Relaxed structures from a DFT study of Ca on B's site at the coherent twin boundary on (111) in BN (F-43m)

They can include metastable forms and reference structures, such as a clean host or a free molecule. Learned potentials proposed many of the starting structures, and made any amorphous part.

A guest at one site (B191CaN192, charge -1), relaxed in r2SCAN:
384
Lattice="7.6573 -4.4209 0 0 8.8419 0 0 0 33.382" pbc="T T T"
N 2.552 -0.352 1.386
N 0.972 2.386 1.386
N 4.134 2.386 1.386
N 6.316 -2.191 1.525
N 0.02 0.011 1.518
N 5.085 0.011 1.518
N 7.608 0.046 1.525
N 6.446 2.23 1.525
N 2.553 4.397 1.518
N 5.155 4.467 1.525
N 1.261 6.565 1.525
N 3.844 6.565 1.525
B 5.105 -2.948 2.046
B 7.603 -2.899 2.015
B 3.814 -0.809 2.015
B 6.351 -0.72 2.046
B 5.16 1.522 2.015
B 1.207 3.707 2.015
B 3.898 3.707 2.015
B 6.412 3.701 2.046
B 0 5.894 2.046
B 2.553 5.859 2.046
B 1.291 8.033 2.015
Ca 2.553 1.473 2.117
N 5.105 -2.948 3.634
N 1.29 -0.737 3.632
N 3.816 -0.737 3.632
N 6.37 -0.731 3.628
N 0.007 1.485 3.632
N 5.098 1.485 3.632
N 1.27 3.672 3.632
N 3.835 3.672 3.632
N 6.392 3.69 3.628
N 0 5.894 3.634
N 2.553 5.882 3.628
B 6.388 -3.68 4.147
B 5.098 -1.47 4.147
B 7.655 -1.473 4.147
B 6.375 0.741 4.147
N 2.553 1.473 4.07
B 5.107 2.948 4.147
B 1.276 5.149 4.147
B 3.829 5.15 4.147
B 0.007 7.371 4.147
B 2.553 7.366 4.147
B 1.281 0.739 4.25
B 3.824 0.739 4.25
B 2.553 2.942 4.25
N 5.108 -1.475 5.733
N 7.656 -1.473 5.734
N 6.384 0.735 5.733
N 5.106 2.948 5.734
N 7.654 2.945 5.733
N 1.276 5.161 5.733
N 3.829 5.161 5.733
N 6.378 5.156 5.733
N 2.553 7.367 5.734
N 1.238 0.714 5.808
N 3.867 0.714 5.808
N 2.553 2.992 5.808
B 3.831 -2.21 6.244
B 6.381 -2.213 6.244
B 6.381 2.208 6.244
B 0.002 4.422 6.244
B 5.103 4.422 6.244
B 1.274 6.632 6.244
B 2.553 -0.008 6.278
B 5.121 -0.009 6.277
B 1.269 2.214 6.278
B 3.836 2.214 6.278
B 2.553 4.439 6.277
B 7.641 4.411 6.277
N 3.83 -2.209 7.824
N 6.382 -2.213 7.824
N 2.553 -0.005 7.841
N 5.118 -0.008 7.842
N 1.272 2.213 7.841
N 3.833 2.213 7.841
N 6.38 2.208 7.824
N 0.002 4.421 7.824
N 2.552 4.436 7.842
N 5.103 4.421 7.824
N 7.644 4.413 7.842
N 1.275 6.633 7.824
B 7.653 -2.95 8.349
B 5.105 -2.947 8.339
B 3.833 -0.74 8.349
B 6.387 -0.74 8.348
B 5.11 1.471 8.349
B 1.276 3.689 8.349
B 3.829 3.689 8.349
B 6.376 3.681 8.348
B 0 5.894 8.339
B 2.552 5.901 8.348
B 1.272 8.102 8.349
B 2.552 1.473 8.351
N 5.105 -2.947 9.926
N 7.656 -2.948 9.931
N 3.83 -0.738 9.931
N 6.385 -0.739 9.931
N 2.552 1.474 9.931
N 5.107 1.472 9.931
N 1.276 3.686 9.931
N 3.829 3.686 9.931
N 6.377 3.682 9.931
N 0 5.894 9.926
N 2.552 5.899 9.931
N 1.275 8.104 9.931
B 3.829 -2.21 10.444
B 6.381 -2.211 10.444
B 2.552 -0.001 10.445
B 5.107 -0.001 10.445
B 1.276 2.211 10.445
B 3.829 2.211 10.445
B 6.381 2.209 10.444
B 0.001 4.421 10.444
B 2.552 4.423 10.445
B 5.104 4.421 10.444
B 7.655 4.42 10.445
B 1.275 6.632 10.444
N 3.829 -2.211 12.011
N 6.381 -2.211 12.011
N -0.001 0 12.011
N 2.552 0 12.01
N 5.106 0 12.011
N 1.276 2.211 12.01
N 3.829 2.211 12.01
N 6.381 2.21 12.011
N 0 4.421 12.011
N 2.552 4.422 12.011
N 5.105 4.421 12.011
N 1.276 6.631 12.011
B 6.381 -3.684 12.525
B 2.552 -1.474 12.524
B 5.105 -1.474 12.525
B 1.276 0.737 12.524
B 3.829 0.737 12.524
B 6.381 0.737 12.525
B 0 2.947 12.524
B 2.552 2.948 12.524
B 5.105 2.947 12.524
B 1.276 5.158 12.525
B 3.829 5.158 12.525
B 0 7.368 12.525
N 6.381 -3.684 14.09
N 2.552 -1.474 14.089
N 5.105 -1.474 14.09
N 1.276 0.737 14.089
N 3.829 0.737 14.089
N 6.381 0.737 14.09
N 0 2.947 14.089
N 2.552 2.947 14.089
N 5.105 2.947 14.089
N 1.276 5.158 14.09
N 3.829 5.158 14.09
N 0 7.368 14.09
B 5.105 -2.947 14.605
B 1.276 -0.737 14.605
B 3.829 -0.737 14.605
B 6.381 -0.737 14.605
B 0 1.474 14.605
B 2.552 1.474 14.605
B 5.105 1.474 14.605
B 1.276 3.684 14.605
B 3.829 3.684 14.605
B 6.381 3.684 14.605
B 0 5.895 14.605
B 2.552 5.895 14.605
N 5.105 -2.947 16.168
N 1.276 -0.737 16.168
N 3.829 -0.737 16.168
N 6.381 -0.737 16.168
N 0 1.474 16.168
N 2.552 1.474 16.167
N 5.105 1.474 16.168
N 1.276 3.684 16.168
N 3.829 3.684 16.168
N 6.381 3.684 16.168
N 0 5.895 16.168
N 2.552 5.895 16.168
B 3.829 -2.21 16.685
B 6.381 -2.21 16.685
B 0 0 16.685
B 2.552 0 16.685
B 5.105 0 16.685
B 1.276 2.211 16.685
B 3.829 2.21 16.685
B 6.381 2.211 16.685
B 0 4.421 16.685
B 2.552 4.421 16.685
B 5.105 4.421 16.685
B 1.276 6.631 16.685
N 3.829 -2.21 18.245
N 6.381 -2.21 18.245
N 0 0 18.245
N 2.552 0 18.245
N 5.105 0 18.245
N 1.276 2.21 18.245
N 3.829 2.21 18.245
N 6.381 2.21 18.245
N 0 4.421 18.245
N 2.552 4.421 18.245
N 5.105 4.421 18.245
N 1.276 6.631 18.245
B 6.381 -3.684 18.764
B 2.552 -1.474 18.764
B 5.105 -1.474 18.764
B 1.276 0.737 18.764
B 3.829 0.737 18.764
B 6.381 0.737 18.764
B 0 2.947 18.764
B 2.552 2.947 18.764
B 5.105 2.947 18.764
B 1.276 5.158 18.764
B 3.829 5.158 18.764
B 0 7.368 18.764
N 6.381 -3.684 20.322
N 2.552 -1.474 20.322
N 5.105 -1.474 20.322
N 1.276 0.737 20.322
N 3.829 0.737 20.322
N 6.381 0.737 20.322
N 0 2.947 20.322
N 2.552 2.947 20.322
N 5.105 2.947 20.322
N 1.276 5.158 20.322
N 3.829 5.158 20.322
N 0 7.368 20.322
B 5.105 -2.947 20.843
B 1.276 -0.737 20.843
B 3.829 -0.737 20.843
B 6.381 -0.737 20.843
B 0 1.474 20.843
B 2.552 1.474 20.843
B 5.105 1.474 20.843
B 1.276 3.684 20.843
B 3.829 3.684 20.843
B 6.381 3.684 20.843
B 0 5.895 20.843
B 2.552 5.895 20.843
N 5.105 -2.947 22.399
N 1.276 -0.737 22.399
N 3.829 -0.737 22.399
N 6.381 -0.737 22.399
N 0 1.474 22.399
N 2.552 1.474 22.399
N 5.105 1.474 22.399
N 1.276 3.684 22.399
N 3.829 3.684 22.399
N 6.381 3.684 22.399
N 0 5.894 22.399
N 2.552 5.894 22.399
B 3.829 -2.211 22.921
B 6.381 -2.211 22.921
B 0 0 22.921
B 2.552 0 22.921
B 5.105 0 22.921
B 1.276 2.21 22.921
B 3.829 2.21 22.921
B 6.381 2.21 22.921
B 0 4.421 22.921
B 2.552 4.421 22.921
B 5.105 4.421 22.921
B 1.276 6.631 22.921
N 3.829 -2.211 24.474
N 6.381 -2.211 24.474
N 0 0 24.474
N 2.552 0 24.474
N 5.105 0 24.474
N 1.276 2.21 24.474
N 3.829 2.21 24.474
N 6.381 2.21 24.474
N 0 4.421 24.474
N 2.552 4.421 24.474
N 5.105 4.421 24.474
N 1.276 6.631 24.474
B 6.381 -3.684 25.003
B 2.552 -1.474 25.003
B 5.105 -1.474 25.003
B 1.277 0.737 25.003
B 3.828 0.737 25.003
B 6.381 0.737 25.003
B 0 2.947 25.003
B 2.552 2.947 25.003
B 5.105 2.947 25.003
B 1.276 5.158 25.003
B 3.829 5.158 25.003
B 0 7.368 25.003
N 6.381 -3.684 26.567
N 2.552 -1.474 26.568
N 5.105 -1.474 26.567
N 1.277 0.737 26.566
N 3.828 0.737 26.566
N 6.381 0.737 26.567
N 0 2.947 26.568
N 2.552 2.946 26.566
N 5.105 2.947 26.568
N 1.276 5.157 26.567
N 3.829 5.157 26.567
N 0 7.368 26.567
B 3.829 -2.211 27.096
B 6.381 -2.211 27.096
B 0.001 0 27.094
B 2.552 0 27.097
B 5.104 0 27.094
B 1.277 2.21 27.097
B 3.828 2.21 27.097
B 6.381 2.21 27.096
B 0 4.421 27.096
B 2.552 4.419 27.094
B 5.105 4.421 27.096
B 1.276 6.631 27.096
N 6.38 -2.21 28.645
N 0.003 0.001 28.641
N 2.553 0 28.646
N 5.102 0.001 28.641
N 7.656 0 28.645
N 1.277 2.21 28.646
N 3.828 2.21 28.646
N 6.382 2.211 28.645
N 2.553 4.417 28.641
N 5.106 4.421 28.645
N 1.276 6.63 28.645
N 3.829 6.63 28.645
B 5.105 -2.948 29.174
B 1.277 -0.737 29.172
B 3.828 -0.737 29.172
B 6.375 -0.734 29.168
B 0.001 1.473 29.172
B 2.553 1.473 29.178
B 5.104 1.473 29.172
B 1.277 3.683 29.172
B 3.828 3.683 29.172
B 6.387 3.687 29.168
B 0 5.894 29.174
B 2.553 5.887 29.168
N 5.105 -2.948 30.726
N 3.827 -0.739 30.72
N 6.368 -0.73 30.711
N 0 1.476 30.72
N 2.553 1.473 30.731
N 5.106 1.476 30.72
N 1.274 3.683 30.72
N 3.831 3.683 30.72
N 6.394 3.691 30.711
N 0 5.894 30.726
N 2.553 5.879 30.711
N 1.278 8.103 30.72
B 7.637 -1.462 31.232
B 5.125 2.958 31.232
B 2.553 7.345 31.232
B 6.387 -3.679 31.251
B 5.097 -1.472 31.251
B 1.277 0.737 31.261
B 3.828 0.737 31.26
B 6.375 0.742 31.251
B 2.553 2.946 31.261
B 1.275 5.149 31.251
B 3.83 5.149 31.251
B 0.008 7.37 31.251
N 6.389 -3.673 32.807
N 5.091 -1.473 32.806
N 7.614 -1.449 32.753
N 1.273 0.735 32.814
N 3.832 0.735 32.814
N 6.373 0.748 32.807
N 2.553 2.951 32.814
N 5.149 2.972 32.753
N 1.27 5.145 32.806
N 3.835 5.145 32.806
N 2.553 7.317 32.753
N 0.014 7.369 32.806
B 6.361 -2.196 33.33
B 2.553 -0.074 33.317
B 0.011 0.006 33.34
B 5.094 0.006 33.34
B 7.634 0.01 33.33
B 1.213 2.247 33.317
B 3.893 2.247 33.317
B 6.402 2.225 33.33
B 2.553 4.408 33.34
B 5.128 4.431 33.33
B 1.279 6.606 33.33
B 3.826 6.606 33.33

A guest at one site (B191CaN192, charge -1), relaxed in r2SCAN:
384
Lattice="7.6573 -4.4209 0 0 8.8419 0 0 0 33.382" pbc="T T T"
Ca 0 0.001 0.033
N 3.818 -2.204 1.544
N 6.375 -2.222 1.548
N 2.546 0.012 1.548
N 5.105 0 1.55
N 1.283 2.199 1.548
N 3.84 2.217 1.544
N 6.395 2.211 1.548
N 0 4.409 1.544
N 2.553 4.421 1.55
N 5.112 4.433 1.548
N 1.263 6.632 1.548
N 0 0 1.986
B 5.103 -2.946 2.063
B 3.822 -0.732 2.063
B 6.381 -0.744 2.063
B 2.555 1.475 2.063
B 5.112 1.478 2.063
B 1.277 3.677 2.063
B 3.836 3.689 2.063
B 0 5.893 2.063
B 2.546 5.899 2.063
B 1.272 -0.734 2.166
B 0 1.469 2.166
B 6.386 3.687 2.166
N 5.104 -2.946 3.65
N 3.832 -0.738 3.649
N 6.382 -0.733 3.649
N 2.554 1.475 3.65
N 5.102 1.473 3.649
N 1.276 3.688 3.649
N 3.826 3.683 3.649
N 0 5.894 3.65
N 2.556 5.894 3.649
N 1.315 -0.759 3.724
N 0 1.519 3.724
N 6.343 3.662 3.724
B 6.374 -3.68 4.194
B 2.569 -1.482 4.193
B 5.107 -1.472 4.159
B 1.283 0.741 4.194
B 3.829 0.735 4.159
B 6.379 0.738 4.159
B 2.551 2.949 4.159
B 5.089 2.939 4.193
B 0 2.966 4.193
B 1.279 5.159 4.159
B 3.829 5.156 4.159
B 0 7.361 4.194
N 5.107 -1.473 5.74
N 3.828 0.735 5.74
N 6.38 0.739 5.74
N 2.551 2.948 5.74
N 1.278 5.16 5.74
N 3.83 5.156 5.74
N 6.377 -3.681 5.758
N 2.566 -1.481 5.759
N 1.281 0.74 5.758
N 5.092 2.94 5.759
N 0 2.963 5.759
N 0 7.364 5.758
B 3.835 -2.213 6.259
B 6.381 -2.205 6.261
B 0 0 6.262
B 2.557 -0.002 6.261
B 5.105 0 6.251
B 1.277 2.216 6.261
B 3.823 2.208 6.259
B 6.377 2.208 6.261
B 0 4.428 6.259
B 2.553 4.421 6.251
B 5.1 4.419 6.261
B 1.281 6.629 6.261
N 3.833 -2.212 7.829
N 6.381 -2.208 7.829
N 0 0 7.829
N 2.555 0 7.829
N 5.105 0 7.824
N 1.277 2.213 7.829
N 3.825 2.209 7.829
N 6.38 2.21 7.829
N 0 4.426 7.829
N 2.553 4.421 7.824
N 5.103 4.42 7.829
N 1.278 6.631 7.829
B 5.106 -2.947 8.346
B 1.278 -0.737 8.345
B 3.831 -0.737 8.344
B 6.381 -0.734 8.344
B 0 1.475 8.345
B 2.552 1.474 8.346
B 5.103 1.473 8.344
B 1.276 3.687 8.344
B 3.827 3.684 8.344
B 6.38 3.684 8.345
B 0 5.896 8.346
B 2.554 5.894 8.344
N 5.106 -2.947 9.925
N 1.277 -0.737 9.925
N 3.83 -0.737 9.924
N 6.381 -0.736 9.924
N 0 1.474 9.925
N 2.552 1.474 9.925
N 5.104 1.474 9.924
N 1.276 3.685 9.924
N 3.828 3.684 9.924
N 6.381 3.684 9.925
N 0 5.896 9.925
N 2.553 5.895 9.924
B 3.829 -2.21 10.441
B 6.381 -2.21 10.441
B 0 0 10.441
B 2.553 0 10.441
B 5.105 0 10.441
B 1.276 2.211 10.441
B 3.828 2.211 10.441
B 6.381 2.211 10.441
B 0 4.422 10.441
B 2.553 4.421 10.441
B 5.105 4.421 10.441
B 1.277 6.632 10.441
N 3.829 -2.21 12.005
N 6.381 -2.21 12.005
N 0 0 12.005
N 2.553 0 12.005
N 5.105 0 12.005
N 1.276 2.211 12.005
N 3.829 2.211 12.005
N 6.381 2.211 12.005
N 0 4.421 12.005
N 2.553 4.421 12.005
N 5.105 4.421 12.005
N 1.277 6.632 12.005
B 6.381 -3.684 12.52
B 2.553 -1.473 12.521
B 5.105 -1.473 12.52
B 1.276 0.737 12.52
B 3.829 0.737 12.52
B 6.381 0.737 12.52
B 0 2.948 12.521
B 2.553 2.948 12.52
B 5.105 2.948 12.521
B 1.277 5.158 12.52
B 3.829 5.158 12.52
B 0 7.369 12.52
N 6.381 -3.684 14.083
N 2.553 -1.473 14.083
N 5.105 -1.473 14.083
N 1.276 0.737 14.083
N 3.829 0.737 14.083
N 6.381 0.737 14.083
N 0 2.948 14.083
N 2.553 2.948 14.083
N 5.105 2.948 14.083
N 1.276 5.158 14.083
N 3.829 5.158 14.083
N 0 7.369 14.083
B 5.105 -2.947 14.6
B 1.276 -0.737 14.6
B 3.829 -0.737 14.6
B 6.381 -0.737 14.6
B 0 1.474 14.6
B 2.553 1.474 14.6
B 5.105 1.474 14.6
B 1.276 3.684 14.6
B 3.829 3.684 14.6
B 6.381 3.684 14.6
B 0 5.895 14.6
B 2.553 5.895 14.6
N 5.105 -2.947 16.161
N 1.276 -0.737 16.161
N 3.829 -0.737 16.161
N 6.381 -0.737 16.161
N 0 1.474 16.161
N 2.553 1.474 16.161
N 5.105 1.474 16.161
N 1.276 3.684 16.161
N 3.829 3.684 16.161
N 6.381 3.684 16.161
N 0 5.895 16.161
N 2.553 5.895 16.161
B 3.829 -2.21 16.68
B 6.381 -2.21 16.68
B 0 0 16.68
B 2.553 0 16.68
B 5.105 0 16.68
B 1.276 2.211 16.68
B 3.829 2.211 16.68
B 6.381 2.211 16.68
B 0 4.421 16.68
B 2.553 4.421 16.68
B 5.105 4.421 16.68
B 1.276 6.632 16.68
N 3.829 -2.21 18.238
N 6.381 -2.21 18.238
N 0 0 18.238
N 2.553 0 18.238
N 5.105 0 18.238
N 1.276 2.211 18.238
N 3.829 2.211 18.238
N 6.381 2.211 18.238
N 0 4.421 18.238
N 2.553 4.421 18.238
N 5.105 4.421 18.238
N 1.276 6.632 18.238
B 6.381 -3.684 18.758
B 2.553 -1.473 18.759
B 5.105 -1.473 18.758
B 1.276 0.737 18.758
B 3.829 0.737 18.758
B 6.381 0.737 18.758
B 0 2.948 18.759
B 2.553 2.948 18.758
B 5.105 2.948 18.759
B 1.276 5.158 18.758
B 3.829 5.158 18.758
B 0 7.369 18.758
N 6.381 -3.684 20.314
N 2.553 -1.473 20.315
N 5.105 -1.473 20.314
N 1.276 0.737 20.314
N 3.829 0.737 20.314
N 6.381 0.737 20.314
N 0 2.948 20.315
N 2.553 2.948 20.314
N 5.105 2.948 20.315
N 1.276 5.158 20.314
N 3.829 5.158 20.314
N 0 7.369 20.314
B 5.105 -2.947 20.837
B 1.276 -0.736 20.837
B 3.829 -0.736 20.837
B 6.381 -0.736 20.837
B 0 1.474 20.837
B 2.553 1.474 20.837
B 5.105 1.474 20.837
B 1.276 3.684 20.837
B 3.829 3.685 20.837
B 6.381 3.685 20.837
B 0 5.895 20.837
B 2.553 5.895 20.837
N 5.105 -2.947 22.39
N 1.276 -0.736 22.391
N 3.829 -0.736 22.391
N 6.381 -0.737 22.391
N 0 1.474 22.391
N 2.553 1.474 22.391
N 5.105 1.474 22.391
N 1.277 3.684 22.391
N 3.829 3.685 22.391
N 6.381 3.685 22.391
N 0 5.895 22.39
N 2.553 5.895 22.391
B 3.829 -2.21 22.915
B 6.381 -2.21 22.915
B 0 0 22.915
B 2.553 0.001 22.915
B 5.105 0 22.915
B 1.277 2.211 22.915
B 3.829 2.211 22.915
B 6.382 2.211 22.915
B 0 4.421 22.915
B 2.553 4.421 22.915
B 5.105 4.422 22.915
B 1.276 6.632 22.915
N 3.829 -2.21 24.466
N 6.381 -2.21 24.466
N 0 0 24.467
N 2.552 0.001 24.466
N 5.105 0 24.466
N 1.277 2.21 24.466
N 3.829 2.211 24.466
N 6.382 2.211 24.466
N 0 4.421 24.466
N 2.553 4.421 24.466
N 5.105 4.422 24.466
N 1.276 6.632 24.466
B 6.382 -3.684 24.997
B 2.551 -1.472 24.995
B 5.105 -1.473 24.997
B 1.276 0.737 24.997
B 3.829 0.737 24.997
B 6.381 0.737 24.997
B 0 2.946 24.995
B 2.553 2.948 24.997
B 5.106 2.948 24.995
B 1.277 5.158 24.997
B 3.829 5.158 24.997
B 0 7.369 24.997
N 6.382 -3.684 26.56
N 2.55 -1.472 26.555
N 5.104 -1.473 26.559
N 1.276 0.737 26.56
N 3.83 0.738 26.559
N 6.381 0.736 26.559
N 0 2.945 26.555
N 2.554 2.948 26.559
N 5.108 2.949 26.555
N 1.276 5.157 26.559
N 3.828 5.159 26.559
N 0 7.369 26.56
B 3.823 -2.206 27.085
B 6.382 -2.211 27.089
B 0 0 27.094
B 2.552 0.001 27.089
B 5.105 0 27.091
B 1.276 2.21 27.089
B 3.835 2.215 27.085
B 6.382 2.212 27.089
B 0 4.414 27.085
B 2.553 4.421 27.091
B 5.106 4.422 27.089
B 1.276 6.632 27.089
N 3.816 -2.203 28.627
N 6.379 -2.211 28.636
N 0 0 28.646
N 2.553 0.003 28.636
N 5.105 0 28.641
N 1.279 2.21 28.636
N 3.842 2.218 28.627
N 6.383 2.209 28.636
N 0 4.406 28.627
N 2.553 4.421 28.641
N 5.105 4.424 28.636
N 1.274 6.63 28.636
B 5.085 -2.935 29.149
B 2.573 1.486 29.149
B 0 5.872 29.149
B 1.276 -0.736 29.177
B 3.823 -0.731 29.167
B 6.38 -0.744 29.167
B 0 1.473 29.177
B 5.113 1.477 29.167
B 1.278 3.677 29.167
B 3.835 3.69 29.167
B 6.382 3.685 29.177
B 2.545 5.898 29.167
N 5.061 -2.922 30.669
N 1.28 -0.738 30.73
N 3.821 -0.725 30.722
N 6.375 -0.749 30.722
N 0 1.478 30.73
N 2.596 1.499 30.669
N 5.119 1.475 30.722
N 1.283 3.672 30.722
N 3.837 3.696 30.722
N 6.378 3.683 30.73
N 0 5.845 30.669
N 2.539 5.896 30.722
B 6.318 -3.647 31.233
B 5.082 -1.463 31.246
B 6.384 0.712 31.246
B 1.34 0.774 31.233
B 3.849 0.752 31.246
B 2.576 2.958 31.246
B 1.274 5.133 31.246
B 3.808 5.173 31.246
B 0 7.295 31.233
B 2.542 -1.467 31.257
B 0 2.935 31.257
B 5.116 2.954 31.257
N 6.077 -3.508 32.684
N 1.581 0.913 32.684
N 0 7.017 32.684
N 2.533 -1.462 32.816
N 5.055 -1.427 32.823
N 6.366 0.671 32.823
N 3.894 0.757 32.823
N 0 2.925 32.816
N 2.602 2.994 32.823
N 5.125 2.959 32.816
N 1.292 5.092 32.823
N 3.764 5.178 32.823
B 3.798 -2.192 33.344
B 6.312 -2.187 33.313
B 2.607 0.049 33.313
B 5.105 0 33.344
B 6.396 2.139 33.313
B 1.346 2.234 33.313
B 3.859 2.229 33.344
B 0 4.386 33.344
B 2.553 4.421 33.344
B 5.05 4.47 33.313
B 1.261 6.56 33.313
